Crystal record: Fr2Rb2Ag4TeSe3 (Cm)

This crystal was derived from FrRbAg2Te2 (P-3m1; itself a constructed crystal) by replacing 75% of the Te by Se in an ordered pattern.

Method
The geometry is from r2SCAN (our DFT code, 500 eV cutoff) under symmetry constraints. Single-point runs followed with the hybrid HSE06 (VASP). Values from PBEsol (our DFT code) follow a separate relaxation.

Computing times, on virtual CPUs of a shared AMD EPYC server
Method | k-points | One run
r2SCAN (our DFT code) | 5×5×5 | 3.5 min on 2 CPUs
PBEsol (our DFT code) | 5×5×5 | 2.1 min on 2 CPUs
HSE06 (VASP) | 3×3×3 | not given
One run is the wall time to compute the 12-atom cell from scratch, at fixed geometry with those k-points, plus any analysis of its bands, orbitals and charges, which differs between methods.

Spin-orbit coupling is left out of the properties listed below, though the crystal holds Te.

Properties
Property | Method and value
Band gap (eV) | r2SCAN gives 0.38, HSE06 gives 0.87, PBEsol gives 0.00
Formation energy (eV/atom) | r2SCAN gives −0.779, PBEsol gives −0.623
Volume per atom (Å³) | r2SCAN gives 32.97, PBEsol gives 31.62
Bulk modulus (GPa) | PBEsol gives 30

In r2SCAN the gap is direct in this ordered cell; the valence edge is mainly Te p, Se p and Ag d; the conduction edge is mainly Ag s, Fr s and Se s.

Stability
At 0 K, r2SCAN finds no imaginary vibration at the zone centre. Its r2SCAN energy of mixing from FrRbAg2Te2 and FrRbAg2Se2 in the P-3m1 structure is +7 meV/atom.

Structure
The crystal is monoclinic (Cm). Its primitive cell in extended XYZ format, in Å:
12
Lattice="-2.3253 4.0275 0 -6.9691 -4.0236 -0.0009 4.6482 -0.0014 10.5713" pbc="T T T"
Rb -0.042 -0.024 5.333
Rb -4.599 0.03 5.347
Ag -7.059 -1.39 2.795
Ag -2.24 -1.293 2.793
Ag 2.323 1.341 7.746
Ag -2.321 1.345 7.804
Se 0 2.685 7.727
Se -2.321 -1.34 7.805
Se -2.341 1.334 2.815
Te -4.636 -2.676 2.8
Fr 2.273 3.997 10.527
Fr 0.055 0.032 10.503